Relaxed point defects in InP (F-43m)

Each is one defect in a periodic cell, named by the atoms that it adds and removes. Nearby atoms may have rearranged, and its site needn't be the most stable one. Unless it was free, the lattice is the bulk crystal's, which may come from another functional.

Pt in place of one In atom (In26P27Pt, charge +1), relaxed in r2SCAN+rVV10:
54
Lattice="-8.8286 0 8.8286 0 8.8286 8.8286 -8.8286 8.8286 0" pbc="T T T"
In -2.936 0.058 2.94
In -2.921 5.803 2.927
In -8.812 5.968 2.928
In -8.806 11.694 2.946
In -5.814 8.784 3.019
P -4.41 4.37 4.419
P -7.326 7.331 4.465
P -10.28 10.269 4.458
In -3 8.8 5.823
In -5.894 0.058 5.888
In -5.899 5.803 5.912
In -11.766 5.879 5.893
In -8.807 8.801 5.927
In -11.752 11.786 5.906
In -5.896 11.785 5.9
P -4.452 7.341 7.333
P -7.377 4.311 7.38
P -10.284 7.318 7.375
P -13.204 10.268 7.374
P -7.36 10.308 7.369
P -10.288 13.273 7.366
Pt -8.824 0.123 8.833
In -8.827 5.829 8.83
In -2.914 5.972 8.805
In -11.735 8.801 8.849
In -5.915 8.806 8.817
In -14.72 11.689 8.847
In -2.94 11.701 8.803
In -8.825 11.794 8.832
In -14.74 5.969 8.85
P -10.149 16.374 10.168
P -10.275 4.312 10.283
P -13.196 7.332 10.331
P -7.371 7.32 10.285
P -16.207 10.019 10.288
P -10.29 10.308 10.294
P -4.445 10.278 10.286
P -13.231 13.25 10.284
P -7.365 13.276 10.297
In -8.842 8.806 11.737
In -5.89 5.881 11.764
In -11.76 11.786 11.757
In -5.904 11.792 11.753
P -10.324 7.339 13.201
P -13.24 10.339 13.245
P -7.373 10.279 13.206
P -10.293 13.254 13.227
P -13.242 16.174 13.245
P -16.193 13.251 13.256
In -8.848 5.969 14.735
In -8.857 11.703 14.709
P -10.268 10.047 16.208
P -13.256 13.255 16.199
P -16.324 16.373 16.33

Pt in place of one In atom (In26P27Pt, charge +3), relaxed in r2SCAN+rVV10:
54
Lattice="-8.8286 0 8.8286 0 8.8286 8.8286 -8.8286 8.8286 0" pbc="T T T"
In -2.993 3.031 0.154
In -5.827 2.879 2.999
In -0.164 3.041 2.995
In -5.718 8.591 3.11
P -4.41 4.435 4.419
P -7.439 7.346 4.378
P -10.321 10.249 4.386
In -3.114 8.594 5.716
In -2.989 2.892 5.843
In -8.672 3.032 5.833
In -5.836 5.985 5.84
In -8.852 8.845 5.897
In -5.921 11.749 5.92
In -8.844 14.6 5.944
P -7.317 4.575 7.31
P -10.321 7.363 7.335
P -13.276 10.249 7.338
P -10.311 13.101 7.347
P -4.372 7.345 7.445
P -7.346 10.248 7.356
P -9.588 1.927 8.068
In -5.838 3.04 8.669
In -8.831 5.979 8.826
In -11.761 8.845 8.801
In -8.821 11.689 8.836
In -11.713 14.599 8.816
Pt -8.829 17.489 8.83
In -5.893 8.841 8.859
In -5.932 14.589 8.851
P -8.082 1.928 9.577
P -13.277 7.346 10.216
P -10.134 16.106 10.16
P -10.346 4.575 10.339
P -7.336 7.358 10.322
P -10.303 10.247 10.309
P -4.372 10.24 10.326
P -7.327 13.095 10.327
P -13.264 13.199 10.314
In -11.736 11.75 11.735
In -8.803 14.587 11.725
In -11.689 17.571 11.702
In -11.817 5.985 11.821
In -8.8 8.841 11.764
In -14.714 14.705 11.773
P -13.245 10.318 13.24
P -16.174 13.2 13.224
P -13.241 16.153 13.245
P -10.215 7.346 13.285
P -7.33 10.241 13.281
P -10.312 13.198 13.264
In -11.769 14.704 14.715
In -14.787 17.571 14.794
P -13.22 13.198 16.173
P -16.327 16.108 16.351

Pt in place of one In atom (In26P27Pt, charge -1), relaxed in r2SCAN+rVV10:
54
Lattice="-8.8286 0 8.8286 0 8.8286 8.8286 -8.8286 8.8286 0" pbc="T T T"
In -11.638 8.831 2.844
In -5.857 2.902 2.959
P -4.409 4.399 4.42
P -7.339 7.351 4.41
P -10.257 10.311 4.396
In -8.885 2.964 5.93
In -11.79 5.926 5.879
In -5.863 5.906 5.897
In -8.808 8.829 5.878
In -11.792 11.73 5.879
In -8.836 14.718 5.92
P -10.307 13.186 7.346
P -7.352 4.431 7.364
P -10.301 7.379 7.364
P -4.364 7.359 7.359
P -13.286 10.302 7.397
P -7.331 10.297 7.354
In -11.7 2.953 8.772
In -8.822 5.91 8.834
In -11.798 8.827 8.848
In -5.849 8.828 8.821
In -8.824 11.751 8.835
In -11.695 14.734 8.834
In -5.945 14.731 8.832
In -5.935 2.963 8.897
Pt -17.63 8.863 8.85
P -10.06 16.224 10.124
P -16.293 10.215 10.23
P -10.289 4.432 10.308
P -13.28 7.359 10.314
P -7.344 7.38 10.306
P -10.315 10.295 10.317
P -4.359 10.3 10.275
P -7.338 13.188 10.322
P -13.224 13.281 10.313
In -14.76 8.901 11.749
In -17.589 11.807 11.749
In -8.812 14.715 11.75
In -11.783 5.905 11.772
In -8.838 8.829 11.79
In -11.785 11.785 11.794
In -14.682 14.764 11.791
P -10.313 13.277 13.246
P -10.306 7.352 13.26
P -13.229 10.289 13.256
P -7.385 10.308 13.275
P -16.151 13.284 13.26
P -13.233 16.279 13.252
In -14.684 11.785 14.708
In -6.005 8.83 14.826
In -11.7 8.905 14.763
P -13.24 13.274 16.192
P -10.158 10.198 16.296
P -16.408 16.22 16.375

Pt in place of one In atom (In26P27Pt, charge -3), relaxed in r2SCAN+rVV10:
54
Lattice="-8.8286 0 8.8286 0 8.8286 8.8286 -8.8286 8.8286 0" pbc="T T T"
In -5.897 2.982 2.922
P -4.411 4.447 4.407
P -7.358 7.377 4.376
P -10.305 10.32 4.393
In -2.924 2.984 5.887
In -5.897 5.931 5.887
In -8.828 8.844 5.855
P -7.343 4.398 7.345
P -13.243 10.319 7.337
P -7.35 10.313 7.346
P -10.292 7.357 7.351
P -4.384 7.372 7.356
P -10.285 13.298 7.355
In -8.823 5.86 8.823
In -11.785 8.844 8.818
In -5.861 8.845 8.824
In -8.823 11.814 8.82
Pt -8.81 17.596 8.817
In -14.768 11.713 8.894
In -11.713 14.789 8.902
P -16.334 10.157 10.128
P -10.192 16.33 10.19
P -10.302 4.397 10.301
P -13.264 7.373 10.285
P -7.352 7.359 10.295
P -10.293 10.314 10.296
P -4.399 10.318 10.307
P -13.241 13.239 10.279
P -7.357 13.299 10.283
In -14.781 8.936 11.687
In -17.574 11.709 11.694
In -8.907 14.791 11.706
In -11.73 17.611 11.726
In -11.758 5.928 11.752
In -8.82 8.844 11.788
In -11.786 11.793 11.794
In -14.703 14.695 11.766
P -13.234 10.273 13.238
P -16.192 13.237 13.223
P -10.267 13.237 13.247
P -13.229 16.166 13.233
P -10.289 7.372 13.264
P -7.337 10.316 13.25
In -14.682 11.792 14.681
In -11.764 14.688 14.702
In -14.731 17.61 14.735
In -11.691 8.934 14.785
In -8.899 11.705 14.779
In -17.565 14.787 14.754
P -13.223 13.234 16.196
P -10.126 10.146 16.347
P -16.267 16.324 16.267
In -11.698 11.704 17.573
In -14.757 14.787 17.561

Pt in place of one In atom (In26P27Pt, charge -2, atomic moments summing to 0.6 μB), relaxed in r2SCAN+rVV10:
54
Lattice="-8.8286 0 8.8286 0 8.8286 8.8286 -8.8286 8.8286 0" pbc="T T T"
In -5.877 2.928 2.954
P -4.413 4.414 4.425
P -7.351 7.355 4.403
P -10.282 10.309 4.405
In -11.778 5.893 5.886
In -5.884 5.908 5.901
In -8.818 8.832 5.877
In -11.779 11.757 5.893
P -7.351 4.41 7.367
P -10.297 7.365 7.369
P -4.377 7.355 7.367
P -13.27 10.304 7.383
P -7.341 10.3 7.362
P -10.303 13.228 7.359
In -8.824 5.884 8.84
In -11.793 8.831 8.847
In -5.856 8.83 8.832
Pt -17.64 8.853 8.846
In -8.825 11.776 8.837
In -14.767 11.752 8.909
In -11.709 14.749 8.877
P -16.3 10.196 10.208
P -10.13 16.268 10.157
P -10.296 4.412 10.316
P -13.272 7.358 10.312
P -7.348 7.366 10.313
P -10.305 10.299 10.318
P -4.379 10.302 10.3
P -7.347 13.231 10.316
P -13.233 13.255 10.311
In -14.766 8.908 11.735
In -17.585 11.759 11.738
In -8.862 14.747 11.733
In -11.679 17.627 11.703
In -11.771 5.908 11.775
In -8.833 8.83 11.802
In -11.784 11.784 11.805
In -14.693 14.726 11.792
P -10.298 7.352 13.277
P -13.232 10.279 13.259
P -7.365 10.303 13.276
P -16.171 13.257 13.256
P -10.291 13.255 13.257
P -13.234 16.227 13.254
In -14.683 11.784 14.709
In -11.703 8.907 14.781
In -8.892 11.747 14.777
In -17.616 14.743 14.769
In -14.793 17.624 14.802
P -13.232 13.254 16.204
P -10.165 10.183 16.318
P -16.343 16.262 16.345
In -11.706 11.745 17.6
In -14.766 14.749 17.625

Pt in place of one In atom (In26P27Pt, atomic moments summing to 0.6 μB), relaxed in r2SCAN+rVV10:
54
Lattice="-8.8286 0 8.8286 0 8.8286 8.8286 -8.8286 8.8286 0" pbc="T T T"
In -5.921 5.943 0.021
In -2.872 0.037 2.897
In -5.872 2.94 2.948
In -8.804 5.935 2.93
In -2.932 5.865 2.939
P -4.404 4.395 4.424
P -7.327 7.351 4.443
P -10.266 10.298 4.431
In -5.944 0.038 5.945
In -11.773 5.912 5.89
In -5.876 5.864 5.908
In -8.804 8.825 5.905
In -11.767 11.769 5.896
P -7.362 4.382 7.373
P -10.288 7.358 7.373
P -4.404 7.359 7.351
P -13.241 10.295 7.388
P -7.341 10.311 7.366
P -10.291 13.238 7.361
Pt -8.829 0.1 8.831
In -8.821 5.88 8.835
In -2.884 5.949 8.824
In -5.878 8.826 8.824
In -8.818 11.781 8.838
In -11.764 8.825 8.851
In -14.741 11.746 8.871
P -10.099 16.306 10.157
P -10.28 4.381 10.299
P -13.232 7.357 10.327
P -7.354 7.358 10.3
P -16.249 10.128 10.257
P -10.297 10.311 10.309
P -4.398 10.297 10.285
P -7.344 13.238 10.316
P -13.226 13.272 10.298
In -5.873 5.908 11.779
In -8.834 8.828 11.768
In -14.7 8.853 11.8
In -17.614 11.753 11.763
In -11.769 11.796 11.776
P -10.309 7.355 13.235
P -13.236 10.327 13.249
P -7.374 10.303 13.246
P -10.3 13.277 13.237
P -13.238 16.23 13.248
P -16.176 13.272 13.261
In -11.769 8.861 14.703
In -14.703 11.796 14.724
In -8.867 11.763 14.731
In -8.836 5.942 14.75
P -10.225 10.151 16.24
P -13.246 13.275 16.198
P -16.354 16.306 16.363
In -11.737 11.754 17.621

Pt in place of one In atom (In26P27Pt, charge +2, atomic moments summing to 0.6 μB), relaxed in r2SCAN+rVV10:
54
Lattice="-8.8286 0 8.8286 0 8.8286 8.8286 -8.8286 8.8286 0" pbc="T T T"
Pt -8.82 8.821 -0.001
In -5.889 2.963 2.925
In -2.937 5.839 2.936
In -8.797 5.918 2.944
In -8.847 11.727 2.949
In -2.946 0.052 2.957
In -5.857 8.787 2.971
P -4.405 4.38 4.414
P -7.341 7.341 4.447
P -10.282 10.269 4.454
In -5.872 0.054 5.866
In -5.877 5.839 5.889
In -11.756 5.875 5.896
In -8.812 8.804 5.926
In -2.957 8.795 5.856
In -11.756 11.789 5.898
In -5.888 11.763 5.898
P -4.43 7.347 7.348
P -7.364 4.36 7.365
P -10.285 7.322 7.369
P -13.206 10.268 7.365
P -7.353 10.296 7.366
P -10.278 13.253 7.367
In -8.821 5.855 8.827
In -2.928 5.924 8.797
In -11.734 8.804 8.836
In -5.908 8.808 8.821
In -14.713 11.722 8.8
In -2.935 11.726 8.844
In -8.821 11.769 8.829
In -14.715 5.922 8.853
P -16.277 10.088 10.21
P -10.173 16.328 10.197
P -10.28 4.359 10.288
P -13.211 7.344 10.309
P -7.357 7.323 10.286
P -10.29 10.296 10.291
P -4.434 10.272 10.29
P -13.236 13.228 10.293
P -7.363 13.255 10.288
In -8.829 8.808 11.73
In -5.889 5.876 11.757
In -11.756 11.765 11.754
P -10.301 7.346 13.209
P -13.236 10.315 13.239
P -7.361 10.275 13.203
P -16.176 13.228 13.246
P -10.298 13.23 13.236
P -13.236 16.153 13.243
In -8.852 5.922 14.709
In -8.807 11.73 14.702
P -13.238 13.23 16.187
P -10.192 10.098 16.275
P -16.292 16.329 16.294
